Relaxed structures from a DFT study of these cases:
- Co (P63/mmc)
- pseudomorphic Co on graphene

They can include metastable forms and reference structures, such as a clean host or a free molecule. Learned potentials proposed many of the starting structures, and made any amorphous part.

A clean slab (C2), relaxed in r2SCAN+rVV10:
2
Lattice="2.4549 0 0 1.2274 2.126 0 0 0 22" pbc="T T F"
C 0 0 2
C 1.227 0.709 2

Whole layers (C2Co, net moment 1.9 μB), relaxed in r2SCAN+rVV10:
3
Lattice="2.4549 0 0 1.2274 2.126 0 0 0 22" pbc="T T F"
C 1.57 0.511 1.323
C 1.57 1.928 1.323
Co 1.77 1.813 4.714

Whole layers (C2Co, net moment 1.8 μB), relaxed in r2SCAN+rVV10:
3
Lattice="2.4549 0 0 1.2274 2.126 0 0 0 22" pbc="T T F"
C 0.192 0.11 1.896
C 1.421 0.82 1.886
Co 1.455 0.842 4.039

A clean slab (C2), relaxed in PBEsol:
2
Lattice="2.4588 0 0 1.2294 2.1294 0 0 0 22.035" pbc="T T F"
C 0 0 2.003
C 1.229 0.71 2.003

Whole layers (C2Co, net moment 1.9 μB), relaxed in PBEsol:
3
Lattice="2.4588 0 0 1.2294 2.1294 0 0 0 22.035" pbc="T T F"
C 1.637 0.474 1.308
C 1.637 1.893 1.308
Co 1.643 1.892 4.756

A clean slab (C2), relaxed in rev-vdW-DF2:
2
Lattice="2.4639 0 0 1.232 2.1338 0 0 0 22.0807" pbc="T T F"
C 0 0 2.007
C 1.232 0.711 2.007

Whole layers (C2Co, net moment 1.9 μB), relaxed in rev-vdW-DF2:
3
Lattice="2.4639 0 0 1.232 2.1338 0 0 0 22.0807" pbc="T T F"
C 1.642 0.474 1.317
C 1.642 1.897 1.318
Co 1.645 1.897 4.752

Whole layers (C2Co, net moment 1.9 μB), relaxed in r2SCAN+rVV10:
3
Lattice="2.4549 0 0 1.2274 2.126 0 0 0 22" pbc="T T F"
C 1.582 0.538 1.328
C 1.582 1.955 1.328
Co 1.746 1.759 4.704

Whole layers (C2Co2, net moment 3.7 μB), relaxed in r2SCAN+rVV10:
4
Lattice="2.4549 0 0 1.2274 2.126 0 0 0 22" pbc="T T F"
C 1.672 0.454 1.412
C 1.672 1.871 1.412
Co 1.668 1.87 4.67
Co 2.895 1.161 6.559

Whole layers (C2Co2, net moment 3.6 μB), relaxed in r2SCAN+rVV10:
4
Lattice="2.4549 0 0 1.2274 2.126 0 0 0 22" pbc="T T F"
C 1.512 0.543 1.454
C 1.512 1.96 1.454
Co 1.52 1.958 4.699
Co 1.521 0.541 6.587

Whole layers (C2Co2, net moment 3.6 μB), relaxed in r2SCAN+rVV10:
4
Lattice="2.4549 0 0 1.2274 2.126 0 0 0 22" pbc="T T F"
C 0.209 0.121 1.899
C 1.436 0.83 1.879
Co 1.439 0.831 4.087
Co 2.667 1.54 5.974

Whole layers (C2Co2, net moment 3.5 μB), relaxed in r2SCAN+rVV10:
4
Lattice="2.4549 0 0 1.2274 2.126 0 0 0 22" pbc="T T F"
C 0.056 0.033 1.943
C 1.283 0.741 1.919
Co 1.285 0.743 4.109
Co 0.058 0.034 6.007

Whole layers (C2Co2, net moment 3.2 μB), relaxed in PBEsol:
4
Lattice="2.4588 0 0 1.2294 2.1294 0 0 0 22.035" pbc="T T F"
C 1.435 0.828 1.938
C 0.205 0.118 1.962
Co 1.444 0.835 4.037
Co 0.217 0.127 5.923

Whole layers (C2Co2, net moment 3.2 μB), relaxed in rev-vdW-DF2:
4
Lattice="2.4639 0 0 1.232 2.1338 0 0 0 22.0807" pbc="T T F"
C 0.212 0.123 1.916
C 1.444 0.835 1.905
Co 1.443 0.833 4.08
Co 0.211 0.121 5.989

Whole layers (C2Co3, net moment 5.2 μB), relaxed in r2SCAN+rVV10:
5
Lattice="2.4549 0 0 1.2274 2.126 0 0 0 22" pbc="T T F"
C 0.211 0.123 1.91
C 1.438 0.832 1.883
Co 1.438 0.831 4.04
Co 0.21 0.121 6.005
Co 1.437 0.829 7.954

Whole layers (C2Co3, net moment 5.4 μB), relaxed in r2SCAN+rVV10:
5
Lattice="2.4549 0 0 1.2274 2.126 0 0 0 22" pbc="T T F"
C 0.211 0.122 1.885
C 1.438 0.83 1.859
Co 1.438 0.831 4.029
Co 0.211 0.122 5.993
Co 2.663 1.54 8.024

Whole layers (C2Co3, net moment 5.1 μB), relaxed in r2SCAN+rVV10:
5
Lattice="2.4549 0 0 1.2274 2.126 0 0 0 22" pbc="T T F"
C 0.333 0.193 1.938
C 1.561 0.901 1.911
Co 1.56 0.901 4.067
Co 0.333 0.193 6.033
Co 1.561 0.902 7.981

Whole layers (C2Co3, net moment 5.4 μB), relaxed in r2SCAN+rVV10:
5
Lattice="2.4549 0 0 1.2274 2.126 0 0 0 22" pbc="T T F"
C 1.438 0.831 1.837
C 0.211 0.122 1.853
Co 1.438 0.831 4.058
Co 2.666 1.54 6.009
Co 0.21 0.122 8.036

Whole layers (C2Co3, net moment 5.1 μB), relaxed in r2SCAN+rVV10:
5
Lattice="2.4549 0 0 1.2274 2.126 0 0 0 22" pbc="T T F"
C 0.088 0.051 1.938
C 1.315 0.76 1.913
Co 1.315 0.76 4.062
Co 2.543 1.469 6.042
Co 1.315 0.76 7.978

Whole layers (C2Co3, net moment 5.4 μB), relaxed in r2SCAN+rVV10:
5
Lattice="2.4549 0 0 1.2274 2.126 0 0 0 22" pbc="T T F"
C 1.613 0.451 1.287
C 1.613 1.868 1.287
Co 1.667 1.895 4.684
Co 1.701 0.46 6.667
Co 2.972 1.145 8.662

Whole layers (C2Co3, net moment 5.3 μB), relaxed in r2SCAN+rVV10:
5
Lattice="2.4549 0 0 1.2274 2.126 0 0 0 22" pbc="T T F"
C 1.523 0.39 1.347
C 1.523 1.807 1.347
Co 1.548 1.804 4.707
Co 1.608 0.353 6.672
Co 1.522 1.819 8.654

Whole layers (C2Co3, net moment 4.7 μB), relaxed in PBEsol:
5
Lattice="2.4588 0 0 1.2294 2.1294 0 0 0 22.035" pbc="T T F"
C 1.44 0.831 1.95
C 0.211 0.121 1.976
Co 1.44 0.832 4.026
Co 0.21 0.123 5.971
Co 1.44 0.833 7.903

Whole layers (C2Co3, net moment 4.8 μB), relaxed in rev-vdW-DF2:
5
Lattice="2.4639 0 0 1.232 2.1338 0 0 0 22.0807" pbc="T T F"
C 0.211 0.121 1.92
C 1.443 0.833 1.906
Co 1.443 0.834 4.049
Co 0.211 0.123 6.015
Co 1.443 0.835 7.98
